Relaxed structures from a DFT study of the reaction O-Hf(NEtMe)3* + H2O2 → O-Hf(NEtMe)2(OOH)* + HNEtMe (co-reactant's ligand exchange; following O-H* + Hf(NEtMe)4 → O-Hf(NEtMe)3* + HNEtMe; the grafted Hf is bonded to one O and one OH of the surface) on α-cristobalite SiO2(101) with 4.9 single silanols per nm²

They can include metastable forms and reference structures, such as a clean host or a free molecule. Learned potentials proposed many of the starting structures, and made any amorphous part.

A slab (C9H41HfN3O66Si32), relaxed in r2SCAN+rVV10 with the first 40 atoms held:
152
Lattice="12.8567 0 0 -2.0524 12.6918 0 0 0 27.5" pbc="T T F"
H 7.08 2.814 6
H 3.353 5.987 6
H -0.375 9.16 6
H 8.755 12.333 6
H 1.73 0.184 6.474
H 10.859 3.357 6.474
H 7.132 6.53 6.474
H 3.405 9.703 6.474
O 5.86 1.102 7.332
O 2.133 4.275 7.332
O 11.262 7.448 7.332
O 7.535 10.621 7.332
Si 6.589 2.542 7.355
Si 2.862 5.715 7.355
Si -0.866 8.888 7.355
Si 8.264 12.061 7.355
Si 2.254 0.295 7.843
O 9.267 0.518 7.773
Si 11.383 3.467 7.843
O 5.539 3.691 7.773
Si 7.656 6.64 7.843
O 1.812 6.864 7.773
Si 3.929 9.813 7.843
O 10.941 10.037 7.773
O 0 2.816 7.898
O 9.129 5.989 7.898
O 5.402 9.162 7.898
O 1.675 12.335 7.898
Si 5.232 0.017 8.345
O 2.383 1.84 8.29
Si 1.505 3.19 8.345
O 11.512 5.013 8.29
Si 10.634 6.363 8.345
O 7.785 8.186 8.29
Si 6.907 9.536 8.345
O 4.058 11.358 8.29
O 7.806 2.577 8.414
O 4.078 5.75 8.414
O 0.351 8.923 8.414
O 9.481 12.096 8.414
Si 9.1 1.722 8.841
Si 1.651 8.061 8.85
O 10.409 2.667 8.869
Si 5.38 4.892 8.852
O 6.68 5.851 8.861
O 2.951 9.022 8.864
Si 10.782 11.241 8.858
O -0.773 12.194 8.864
O 5.221 0.677 9.819
O 1.544 3.809 9.827
O 10.678 6.978 9.839
O 6.922 10.183 9.826
O 8.835 1.147 10.328
O 5.218 4.31 10.346
O 1.474 7.443 10.331
O 10.599 10.703 10.374
O 9.271 5.261 11.242
O 5.516 8.46 11.214
O 1.763 11.694 11.239
Si 4.565 0.438 11.275
O 0.149 2.141 11.312
Si 0.932 3.569 11.295
Si 10.042 6.686 11.29
Si 6.288 9.877 11.272
O -0.12 4.762 11.596
O 9.005 7.876 11.643
O 3.577 1.62 11.706
O 5.245 11.046 11.682
Si 9.414 1.297 11.825
O 10.882 0.644 11.894
Si 5.709 4.498 11.878
Si 1.965 7.662 11.857
Si 11.088 10.858 11.914
O 7.186 3.869 12.107
O 3.443 7.058 12.11
O -0.29 10.255 12.118
O 2.079 9.234 12.183
O 5.796 0.437 12.345
O 9.565 2.84 12.283
O 5.848 6.067 12.257
Si 12.371 1.083 12.357
O 2.094 3.642 12.397
Si 8.731 4.227 12.371
O 11.179 6.677 12.441
Si 4.989 7.427 12.356
O 7.462 9.892 12.383
Si 1.268 10.622 12.358
O -1.694 12.404 12.399
Si 5.039 12.26 12.715
O 8.402 0.502 12.819
O 4.685 3.738 12.841
Si -0.318 5.854 12.781
O 0.927 6.89 12.828
Si 8.779 9.028 12.756
O 10.051 10.016 12.833
Si 3.379 2.749 12.891
O 5.202 8.131 13.817
O 1.599 11.226 13.803
O 12.346 1.742 13.854
H 12.067 2.668 13.885
O 8.936 4.888 13.85
H 6.111 8.102 14.148
H 6.214 1.878 14.209
H 9.839 4.874 14.194
O -0.578 5.101 14.19
O 8.413 8.348 14.193
O 4.657 11.66 14.215
O 3.142 2.179 14.338
H 8.814 7.494 14.386
H 4.951 10.762 14.42
H 0.179 4.646 14.652
H 2.516 8.511 14.742
H 2.072 3.129 15.013
H -0.922 10.447 14.987
H 1.855 0.155 15.129
H 10.571 11.539 15.249
C 6.282 1.883 15.295
H 4.272 1.654 15.367
O 1.338 3.707 15.422
Hf 2.502 11.75 15.452
H 7.201 1.383 15.604
H 0.309 2.128 15.607
H 6.315 2.927 15.617
C -1.375 11.138 15.7
C 2.21 8.382 15.781
N 5.099 1.208 15.872
H 1.256 8.896 15.928
H 2.05 7.316 15.951
C -0.409 12.268 16.034
O 0.648 2.755 16.271
N 3.504 10.343 16.488
H 4.215 8.376 16.553
H -1.666 10.571 16.586
N 0.858 11.801 16.606
H 1.177 0.278 16.739
C 3.277 8.928 16.71
H 4.301 3.55 17.029
H 5.546 10.416 17.07
H 4.709 11.965 17.104
C 4.979 1.517 17.333
H 3.001 2.383 17.268
C 4.579 10.89 17.293
C 4.009 2.655 17.584
H 5.98 1.754 17.702
H 2.989 8.76 17.761
H 4.643 0.625 17.868
C 0.719 11.349 17.974
H 0.02 10.508 18.067
H 4.39 10.772 18.37
H 1.682 11.015 18.366
H 3.983 2.903 18.646
H 0.345 12.156 18.621

A slab (C9H41HfN3O66Si32), relaxed in r2SCAN+rVV10 with the first 40 atoms held:
152
Lattice="12.8567 0 0 -2.0524 12.6918 0 0 0 27.5" pbc="T T F"
H 7.08 2.814 6
H 3.353 5.987 6
H -0.375 9.16 6
H 8.755 12.333 6
H 1.73 0.184 6.474
H 10.859 3.357 6.474
H 7.132 6.53 6.474
H 3.405 9.703 6.474
O 5.86 1.102 7.332
O 2.133 4.275 7.332
O 11.262 7.448 7.332
O 7.535 10.621 7.332
Si 6.589 2.542 7.355
Si 2.862 5.715 7.355
Si -0.866 8.888 7.355
Si 8.264 12.061 7.355
Si 2.254 0.295 7.843
O 9.267 0.518 7.773
Si 11.383 3.467 7.843
O 5.539 3.691 7.773
Si 7.656 6.64 7.843
O 1.812 6.864 7.773
Si 3.929 9.813 7.843
O 10.941 10.037 7.773
O 0 2.816 7.898
O 9.129 5.989 7.898
O 5.402 9.162 7.898
O 1.675 12.335 7.898
Si 5.232 0.017 8.345
O 2.383 1.84 8.29
Si 1.505 3.19 8.345
O 11.512 5.013 8.29
Si 10.634 6.363 8.345
O 7.785 8.186 8.29
Si 6.907 9.536 8.345
O 4.058 11.358 8.29
O 7.806 2.577 8.414
O 4.078 5.75 8.414
O 0.351 8.923 8.414
O 9.481 12.096 8.414
Si 1.647 8.064 8.846
Si 9.107 1.72 8.853
O 10.408 2.676 8.865
Si 5.378 4.893 8.854
O 6.681 5.85 8.863
O 2.954 9.015 8.866
Si 10.784 11.239 8.851
O -0.775 12.198 8.863
O 5.235 0.685 9.811
O 1.538 3.818 9.829
O 10.651 6.999 9.828
O 6.901 10.169 9.831
O 1.412 7.461 10.323
O 10.62 10.657 10.348
O 8.938 1.144 10.36
O 5.198 4.333 10.357
O 0.111 2.125 11.242
O 9.263 5.282 11.244
O 1.817 11.647 11.207
Si 4.587 0.404 11.26
Si 0.893 3.546 11.278
Si 10.021 6.714 11.281
O 5.542 8.473 11.31
Si 6.302 9.898 11.301
O -0.139 4.742 11.621
O 3.567 1.58 11.669
O 8.976 7.888 11.662
O 5.259 11.064 11.708
Si 1.953 7.64 11.834
Si 9.444 1.326 11.889
Si 5.686 4.508 11.892
Si -1.704 10.836 11.871
O 3.425 6.991 11.975
O 10.913 0.709 12.137
O 7.162 3.886 12.101
O -0.232 10.223 12.084
O 2.128 9.196 12.219
O 5.804 0.445 12.333
O 9.53 2.879 12.311
O 5.815 6.063 12.321
O -1.613 12.397 12.276
Si 12.467 1.084 12.384
O 2.042 3.562 12.409
Si 8.701 4.265 12.381
O 11.195 6.745 12.39
Si 4.932 7.409 12.377
O 7.524 9.965 12.361
Si 1.323 10.602 12.361
O 8.422 0.49 12.841
Si 3.367 2.719 12.823
O 4.648 3.715 12.833
Si -0.347 5.877 12.757
O 0.933 6.867 12.826
Si 8.821 9.072 12.754
O 10.109 10.033 12.81
Si 5.032 12.271 12.758
O -0.183 1.764 13.849
O 8.871 4.971 13.84
O 1.655 11.243 13.777
O 5.064 8.013 13.882
H 0.702 1.694 14.234
H 6.165 1.806 14.219
H 9.767 4.979 14.203
O -0.686 5.182 14.189
O 8.532 8.448 14.234
H 4.411 8.651 14.184
O 4.646 11.699 14.244
H 7.641 11.685 14.21
O 3.072 2.089 14.266
H 8.438 7.491 14.297
H -0.302 4.315 14.36
H 5.33 11.141 14.695
H 3.798 1.724 14.897
H 2.433 8.651 14.901
H 7.159 9.542 14.939
H -0.244 12.621 14.947
H -1.063 10.271 15.098
O 7.804 11.326 15.099
O 6.729 10.369 15.245
H 10.465 11.434 15.211
C 6.115 1.907 15.302
H 5.964 2.973 15.508
Hf 2.494 11.771 15.504
H 7.09 1.621 15.72
C -1.497 11.063 15.713
N 5.019 1.11 15.857
C -0.487 12.185 15.921
C 2.169 8.498 15.954
H 2.022 7.427 16.098
H 1.213 9.001 16.119
H 1.102 0.298 16.519
N 0.757 11.758 16.552
N 3.502 10.443 16.664
H 11.037 10.623 16.658
H 3.993 3.481 16.804
H 4.171 8.457 16.766
C 3.24 9.036 16.888
H 2.757 2.246 17.055
C 4.774 1.508 17.259
C 3.728 2.605 17.4
H 4.708 12.03 17.356
H 5.449 10.44 17.505
C 4.496 10.977 17.58
H 5.725 1.835 17.702
H 4.451 0.643 17.848
H 2.922 8.875 17.932
C 0.581 11.381 17.938
H -0.093 10.524 18.063
H 3.631 2.918 18.442
H 1.541 11.106 18.38
H 0.162 12.211 18.529
H 4.157 10.922 18.625

A slab (C9H41HfN3O66Si32), relaxed in r2SCAN+rVV10 with the first 40 atoms held:
152
Lattice="12.8567 0 0 -2.0524 12.6918 0 0 0 27.5" pbc="T T F"
H 7.08 2.814 6
H 3.353 5.987 6
H -0.375 9.16 6
H 8.755 12.333 6
H 1.73 0.184 6.474
H 10.859 3.357 6.474
H 7.132 6.53 6.474
H 3.405 9.703 6.474
O 5.86 1.102 7.332
O 2.133 4.275 7.332
O 11.262 7.448 7.332
O 7.535 10.621 7.332
Si 6.589 2.542 7.355
Si 2.862 5.715 7.355
Si -0.866 8.888 7.355
Si 8.264 12.061 7.355
Si 2.254 0.295 7.843
O 9.267 0.518 7.773
Si 11.383 3.467 7.843
O 5.539 3.691 7.773
Si 7.656 6.64 7.843
O 1.812 6.864 7.773
Si 3.929 9.813 7.843
O 10.941 10.037 7.773
O 0 2.816 7.898
O 9.129 5.989 7.898
O 5.402 9.162 7.898
O 1.675 12.335 7.898
Si 5.232 0.017 8.345
O 2.383 1.84 8.29
Si 1.505 3.19 8.345
O 11.512 5.013 8.29
Si 10.634 6.363 8.345
O 7.785 8.186 8.29
Si 6.907 9.536 8.345
O 4.058 11.358 8.29
O 7.806 2.577 8.414
O 4.078 5.75 8.414
O 0.351 8.923 8.414
O 9.481 12.096 8.414
Si 5.372 4.89 8.847
Si 1.653 8.064 8.848
Si 9.106 1.721 8.855
O 10.408 2.677 8.863
O 6.68 5.842 8.865
O 2.952 9.023 8.864
Si 10.782 11.24 8.852
O -0.774 12.196 8.862
O 5.233 0.689 9.81
O 1.558 3.83 9.821
O 6.917 10.183 9.825
O 10.636 6.951 9.855
O 5.122 4.301 10.326
O 1.484 7.454 10.334
O 8.939 1.155 10.363
O 10.605 10.677 10.355
O 0.094 2.156 11.214
O 5.539 8.463 11.24
O 1.764 11.687 11.2
Si 4.572 0.422 11.254
Si 0.894 3.564 11.257
Si 10.016 6.733 11.331
Si 6.288 9.895 11.278
O 9.211 5.334 11.386
O -0.125 4.776 11.582
O 3.563 1.608 11.661
O 9.038 7.966 11.685
O 5.237 11.062 11.673
Si 5.664 4.469 11.84
Si 9.422 1.354 11.899
Si 1.995 7.687 11.853
Si -1.734 10.879 11.878
O 7.118 3.785 11.957
O 10.9 0.754 12.144
O 3.461 7.063 12.108
O -0.271 10.246 12.098
O 5.84 6.029 12.223
O 2.109 9.254 12.188
O 5.783 0.44 12.333
O 9.504 2.905 12.331
O -1.62 12.445 12.273
Si 12.45 1.127 12.368
O 2.023 3.576 12.408
Si 8.595 4.245 12.424
O 11.205 6.725 12.439
Si 5.015 7.407 12.361
O 7.46 9.941 12.385
Si 1.283 10.636 12.351
Si -0.296 5.898 12.731
Si 5.028 12.268 12.722
O 8.381 0.52 12.826
Si 3.352 2.738 12.816
O 4.63 3.733 12.838
O 0.947 6.917 12.82
Si 8.795 9.125 12.795
O 10.068 10.12 12.839
O -0.17 1.844 13.821
O 5.24 8.06 13.838
O 1.6 11.276 13.775
O 8.477 4.807 13.925
H 0.733 1.785 14.171
H 6.12 1.78 14.214
H -0.321 4.169 14.163
O -0.461 5.127 14.176
H 6.141 8.01 14.185
O 4.623 11.672 14.208
O 3.028 2.099 14.255
O 8.456 8.517 14.256
H 9.142 5.327 14.404
H 5.011 10.839 14.503
H 9.196 8.133 14.76
H 2.642 8.622 14.781
H 3.736 1.714 14.873
H -0.348 12.471 15.042
H 11.165 5.633 15.181
H -1.013 10.073 15.164
C 6.072 1.885 15.296
O 10.686 7.441 15.438
H 10.454 11.146 15.357
H 5.897 2.949 15.497
Hf 2.476 11.739 15.492
O 10.373 6.036 15.621
H 7.056 1.626 15.71
C 2.338 8.463 15.819
C -1.469 10.82 15.819
N 5.001 1.061 15.863
H 2.2 7.39 15.958
H 1.373 8.955 15.976
C -0.521 12.002 16.015
H 10.931 7.702 16.337
H 1.039 0.069 16.646
H 4.34 8.47 16.595
N 3.598 10.431 16.584
N 0.768 11.641 16.593
H 3.898 3.386 16.841
C 3.394 9.007 16.765
H 11.136 10.349 16.773
H 2.717 2.099 17.095
H 5.645 10.442 17.145
H 4.836 12.014 17.214
C 4.764 1.443 17.269
C 3.676 2.495 17.433
C 4.693 10.942 17.384
H 5.708 1.807 17.697
H 3.106 8.797 17.81
H 4.487 0.563 17.86
C 0.669 11.259 17.985
H 0.018 10.388 18.142
H 1.654 10.998 18.376
H 3.578 2.795 18.479
H 4.518 10.799 18.462
H 0.264 12.079 18.6

A slab (C9H41HfN3O66Si32), relaxed in r2SCAN+rVV10 with the first 40 atoms held:
152
Lattice="12.8567 0 0 -2.0524 12.6918 0 0 0 27.5" pbc="T T F"
H 7.08 2.814 6
H 3.353 5.987 6
H -0.375 9.16 6
H 8.755 12.333 6
H 1.73 0.184 6.474
H 10.859 3.357 6.474
H 7.132 6.53 6.474
H 3.405 9.703 6.474
O 5.86 1.102 7.332
O 2.133 4.275 7.332
O 11.262 7.448 7.332
O 7.535 10.621 7.332
Si 6.589 2.542 7.355
Si 2.862 5.715 7.355
Si -0.866 8.888 7.355
Si 8.264 12.061 7.355
Si 2.254 0.294 7.843
O 9.266 0.518 7.774
Si 11.383 3.467 7.843
O 5.539 3.691 7.774
Si 7.656 6.64 7.843
O 1.812 6.864 7.774
Si 3.929 9.813 7.843
O 10.942 10.037 7.774
O 0 2.816 7.898
O 9.129 5.989 7.898
O 5.402 9.162 7.898
O 1.675 12.335 7.898
Si 5.232 0.017 8.345
O 2.383 1.84 8.29
Si 1.505 3.19 8.345
O 11.512 5.013 8.29
Si 10.634 6.363 8.345
O 7.785 8.186 8.29
Si 6.907 9.536 8.345
O 4.058 11.358 8.29
O 7.806 2.577 8.414
O 4.078 5.75 8.414
O 0.351 8.923 8.414
O 9.48 12.096 8.414
Si 9.1 1.718 8.841
O 10.406 2.669 8.866
Si 5.379 4.894 8.853
O 6.681 5.847 8.866
Si 1.651 8.069 8.854
O 2.957 9.017 8.863
Si 10.778 11.24 8.853
O -0.774 12.193 8.862
O 5.34 0.627 9.84
O 1.513 3.789 9.849
O 10.622 6.988 9.835
O 6.958 10.163 9.822
O 8.83 1.114 10.306
O 5.188 4.337 10.361
O 1.452 7.524 10.361
O 10.575 10.687 10.354
O 1.751 11.66 11.15
Si 4.619 0.359 11.25
O 0.015 2.189 11.319
Si 0.862 3.565 11.31
O 9.205 5.334 11.309
Si 9.983 6.758 11.299
O 5.507 8.485 11.252
Si 6.286 9.907 11.256
O 3.625 1.596 11.53
O 5.239 11.108 11.536
O -0.075 4.825 11.67
O 8.972 7.965 11.658
Si 9.356 1.294 11.818
O 10.81 0.618 11.948
Si 5.664 4.51 11.897
Si 1.943 7.748 11.889
Si 11.063 10.9 11.884
O 7.131 3.887 12.141
O 3.41 7.114 12.105
O -0.322 10.273 12.085
O 9.505 2.856 12.196
O 5.742 6.059 12.349
O 2.059 9.311 12.287
Si 1.213 10.691 12.343
O -1.689 12.463 12.294
Si 12.291 1.1 12.378
O 2.031 3.483 12.434
Si 8.691 4.238 12.388
O 11.166 6.764 12.396
Si 4.956 7.469 12.394
O 7.427 9.942 12.394
O 5.697 0.295 12.492
Si 3.374 2.641 12.742
O 8.303 0.543 12.789
O 4.636 3.672 12.836
Si -0.349 5.965 12.795
Si 8.765 9.114 12.794
O 10.032 10.111 12.842
Si 5.044 12.155 12.75
O 0.907 6.984 12.862
O 1.434 11.478 13.73
O 12.179 1.694 13.869
O 8.859 4.791 13.905
O 5.243 8.106 13.866
H 5.118 9.059 13.988
O 3.248 1.825 14.123
O 4.965 11.298 14.111
H 9.753 4.984 14.212
O -0.661 5.321 14.246
H 0.002 2.214 14.326
O 8.598 8.49 14.277
H 5.417 2.391 14.462
H 7.754 8.062 14.454
H 2.825 9.423 14.612
H 0.098 4.938 14.721
H 1.221 0.187 14.804
H 7.551 2.758 14.853
H 4.38 11.527 14.913
Hf 4.042 0.109 15.061
H 7.508 1.004 15.097
H 2.06 2.45 15.057
H 5.005 4.719 15.176
N 5.629 1.973 15.367
C 7.116 1.955 15.448
O 1.634 4.277 15.394
H -0.858 10.464 15.357
O 1.286 2.873 15.533
H 10.396 11.183 15.493
C 2.446 9.391 15.631
H 1.397 9.686 15.613
C -1.459 11.177 15.925
C -0.851 12.572 15.854
H 2.501 8.355 15.972
C 5.41 4.372 16.129
H 6.49 4.531 16.119
N 3.379 11.692 16.241
H 3.962 2.793 16.345
H 1.781 4.515 16.32
H 0.553 0.601 16.372
C 5.048 2.915 16.367
N 0.507 12.671 16.392
H 7.431 2.091 16.481
H 4.282 9.838 16.632
C 3.264 10.253 16.568
H 4.99 4.995 16.921
H -1.541 10.819 16.953
H 5.267 11.952 17.195
H 6.232 0.651 17.312
C 4.216 12.26 17.296
H 5.391 2.586 17.352
H 2.845 10.174 17.583
C 0.581 12.506 17.827
H 0.283 11.5 18.151
H 1.599 12.676 18.18
H 1.974 0.533 18.335
H 3.876 11.913 18.281

A slab (C9H39HfN3O64Si32), relaxed in r2SCAN+rVV10 with the first 40 atoms held:
148
Lattice="12.8567 0 0 -2.0524 12.6918 0 0 0 27.5" pbc="T T F"
H 7.08 2.814 6
H 3.353 5.987 6
H -0.375 9.16 6
H 8.755 12.333 6
H 1.73 0.184 6.474
H 10.859 3.357 6.474
H 7.132 6.53 6.474
H 3.405 9.703 6.474
O 5.86 1.102 7.332
O 2.133 4.275 7.332
O 11.262 7.448 7.332
O 7.535 10.621 7.332
Si 6.589 2.542 7.355
Si 2.862 5.715 7.355
Si -0.866 8.888 7.355
Si 8.264 12.061 7.355
Si 2.254 0.294 7.843
O 9.266 0.518 7.774
Si 11.383 3.467 7.843
O 5.539 3.691 7.774
Si 7.656 6.64 7.843
O 1.812 6.864 7.774
Si 3.929 9.813 7.843
O 10.942 10.037 7.774
O 0 2.816 7.898
O 9.129 5.989 7.898
O 5.402 9.162 7.898
O 1.675 12.335 7.898
Si 5.232 0.017 8.345
O 2.383 1.84 8.29
Si 1.505 3.19 8.345
O 11.512 5.013 8.29
Si 10.634 6.363 8.345
O 7.785 8.186 8.29
Si 6.907 9.536 8.345
O 4.058 11.358 8.29
O 7.806 2.577 8.414
O 4.078 5.75 8.414
O 0.351 8.923 8.414
O 9.48 12.096 8.414
Si 9.107 1.72 8.852
O 10.407 2.677 8.865
Si 5.378 4.891 8.853
O 6.679 5.849 8.863
Si 1.651 8.062 8.851
O 2.952 9.021 8.864
Si 10.78 11.238 8.854
O -0.776 12.195 8.863
O 5.224 0.692 9.809
O 1.529 3.834 9.822
O 10.658 6.999 9.826
O 6.906 10.183 9.827
O 1.471 7.451 10.334
O 8.932 1.144 10.355
O 5.196 4.315 10.352
O 10.587 10.665 10.353
Si 4.543 0.449 11.249
O 0.068 2.175 11.235
O 9.184 5.351 11.247
O 1.722 11.719 11.201
Si 0.857 3.592 11.263
Si 9.984 6.76 11.266
O 5.476 8.514 11.253
Si 6.26 9.929 11.28
O 3.546 1.654 11.635
O -0.165 4.804 11.586
O 8.975 7.977 11.596
O 5.233 11.118 11.668
Si 9.408 1.365 11.888
Si 5.659 4.528 11.889
Si 1.937 7.698 11.866
Si 11.084 10.87 11.883
O -0.305 10.255 12.114
O 10.874 0.76 12.164
O 7.13 3.914 12.153
O 3.406 7.089 12.153
O 2.062 9.271 12.173
O 5.749 0.473 12.334
O 9.512 2.931 12.261
O 5.791 6.096 12.253
Si 1.248 10.659 12.349
O -1.664 12.438 12.258
Si 12.43 1.131 12.38
O 1.999 3.619 12.4
Si 8.674 4.305 12.382
O 11.137 6.773 12.402
Si 4.953 7.468 12.384
O 7.433 9.96 12.393
Si -0.384 5.921 12.739
Si 8.757 9.098 12.745
Si 5 12.311 12.727
O 8.344 0.581 12.83
Si 3.324 2.77 12.805
O 4.605 3.767 12.844
O 0.876 6.932 12.823
O 10.028 10.09 12.838
O -0.177 1.813 13.84
O 8.905 4.98 13.85
O 1.584 11.302 13.766
O 5.187 8.138 13.853
H 0.735 1.784 14.168
O 2.99 2.11 14.231
H 9.814 4.945 14.177
O -0.712 5.195 14.161
H 6.104 8.137 14.162
O 8.406 8.374 14.164
O 4.596 11.713 14.21
H 6.129 1.684 14.293
H -0.32 4.327 14.312
H 8.776 7.498 14.316
H 4.958 10.868 14.502
H 2.654 8.679 14.721
H 3.697 1.728 14.875
H -0.434 12.263 14.968
C 6.024 1.836 15.365
H 5.92 2.916 15.508
Hf 2.403 11.757 15.51
H 2.275 7.382 15.849
C 2.364 8.464 15.752
N 4.857 1.116 15.89
H 6.958 1.525 15.853
H 1.379 8.902 15.936
H -1.245 11.058 15.959
C -0.595 11.948 16.004
H 12.653 0.617 16.251
H 4.369 8.525 16.525
N 3.543 10.453 16.577
N 0.694 11.575 16.582
C 3.402 9.016 16.713
C 0.732 0.369 16.755
H 1.349 1.27 16.795
H 2.924 2.95 16.8
H 4.5 3.738 16.835
H 5.571 10.571 17.2
C 4.555 1.595 17.255
C 3.89 2.967 17.307
H 4.665 12.086 17.298
C 4.583 11 17.428
H 3.899 0.87 17.743
H 0.492 0.077 17.778
H 5.488 1.623 17.839
H 3.127 8.763 17.751
H -0.181 10.186 17.911
C 0.562 10.999 17.905
H 1.518 10.589 18.232
H 3.726 3.263 18.346
H 4.384 10.81 18.493
H 0.242 11.732 18.657

A slab (C6H32HfN2O66Si32), relaxed in r2SCAN+rVV10 with the first 40 atoms held:
139
Lattice="12.8567 0 0 -2.0524 12.6918 0 0 0 27.5" pbc="T T F"
H 7.08 2.814 6
H 3.353 5.987 6
H -0.375 9.16 6
H 8.755 12.333 6
H 1.73 0.184 6.474
H 10.859 3.357 6.474
H 7.132 6.53 6.474
H 3.405 9.703 6.474
O 5.86 1.102 7.332
O 2.133 4.275 7.332
O 11.262 7.448 7.332
O 7.535 10.621 7.332
Si 6.589 2.542 7.355
Si 2.862 5.715 7.355
Si -0.866 8.888 7.355
Si 8.264 12.061 7.355
Si 2.254 0.295 7.843
O 9.267 0.518 7.773
Si 11.383 3.467 7.843
O 5.539 3.691 7.773
Si 7.656 6.64 7.843
O 1.812 6.864 7.773
Si 3.929 9.813 7.843
O 10.941 10.037 7.773
O 0 2.816 7.898
O 9.129 5.989 7.898
O 5.402 9.162 7.898
O 1.675 12.335 7.898
Si 5.232 0.017 8.345
O 2.383 1.84 8.29
Si 1.505 3.19 8.345
O 11.512 5.013 8.29
Si 10.634 6.363 8.345
O 7.785 8.186 8.29
Si 6.907 9.536 8.345
O 4.058 11.358 8.29
O 7.806 2.577 8.414
O 4.078 5.75 8.414
O 0.351 8.923 8.414
O 9.481 12.096 8.414
Si 9.108 1.72 8.851
O 10.406 2.678 8.864
Si 5.378 4.891 8.854
O 6.679 5.85 8.863
Si 1.651 8.064 8.851
O 2.954 9.019 8.864
Si 10.78 11.238 8.851
O -0.776 12.194 8.863
O 5.227 0.69 9.809
O 1.524 3.83 9.824
O 10.652 7.005 9.824
O 6.909 10.172 9.83
O 1.467 7.469 10.342
O 10.577 10.655 10.343
O 8.947 1.139 10.354
O 5.198 4.319 10.355
Si 4.539 0.438 11.246
O 9.179 5.356 11.241
O 1.727 11.703 11.188
O 0.077 2.176 11.258
Si 0.863 3.594 11.272
Si 9.976 6.766 11.264
O 5.47 8.525 11.285
Si 6.258 9.94 11.283
O 3.541 1.642 11.629
O -0.158 4.807 11.595
O 8.962 7.978 11.598
O 5.241 11.144 11.639
Si 9.429 1.37 11.884
Si 5.661 4.52 11.894
Si 1.927 7.708 11.877
Si 11.085 10.858 11.869
O -0.306 10.232 12.083
O 10.889 0.762 12.18
O 9.525 2.938 12.245
O 7.136 3.916 12.152
O 3.395 7.087 12.154
O 2.068 9.275 12.212
O -1.652 12.423 12.24
O 5.742 0.463 12.336
O 5.781 6.092 12.267
Si 1.237 10.662 12.347
Si 12.45 1.119 12.395
O 2.013 3.623 12.403
Si 8.681 4.307 12.379
O 11.131 6.778 12.397
Si 4.939 7.458 12.386
O 7.428 9.972 12.399
Si -0.392 5.927 12.742
Si 8.75 9.103 12.745
Si 5.013 12.329 12.708
O 8.358 0.591 12.828
Si 3.326 2.754 12.804
O 4.614 3.745 12.843
O 0.868 6.938 12.829
O 10.028 10.085 12.827
O 8.916 4.973 13.847
O 1.525 11.343 13.755
O -0.139 1.765 13.865
O 5.153 8.115 13.878
H 0.785 1.761 14.162
O 2.981 2.091 14.224
H 9.826 4.939 14.174
O -0.738 5.211 14.164
H 6.069 8.136 14.193
O 8.383 8.396 14.167
O 4.618 11.715 14.185
H -0.288 4.385 14.37
H 8.812 7.56 14.378
H 6.163 1.599 14.457
H 3.654 1.563 14.787
H 5.266 11.305 14.769
H 4.013 9.076 14.932
H -0.816 9.91 15.03
C 5.898 1.741 15.503
O 3.29 9.411 15.505
Hf 2.508 11.512 15.48
H -0.242 12.291 15.528
H 5.643 2.801 15.622
H 10.633 10.838 15.565
N 4.752 0.9 15.874
C -1.258 10.437 15.879
H 6.792 1.547 16.107
C -0.338 11.56 16.342
O 3.959 10.395 16.399
H -1.44 9.712 16.674
N 0.998 11.114 16.732
H 3.998 2.503 17.009
C 4.135 1.417 17.112
H 3.14 0.981 17.213
H -0.8 12.1 17.183
H 0.415 9.487 17.961
C 1.028 10.396 17.99
H 2.05 10.096 18.223
H 5.938 1.56 18.321
C 4.941 1.121 18.37
H 5.05 0.041 18.507
H 0.654 11.023 18.813
H 4.442 1.525 19.253
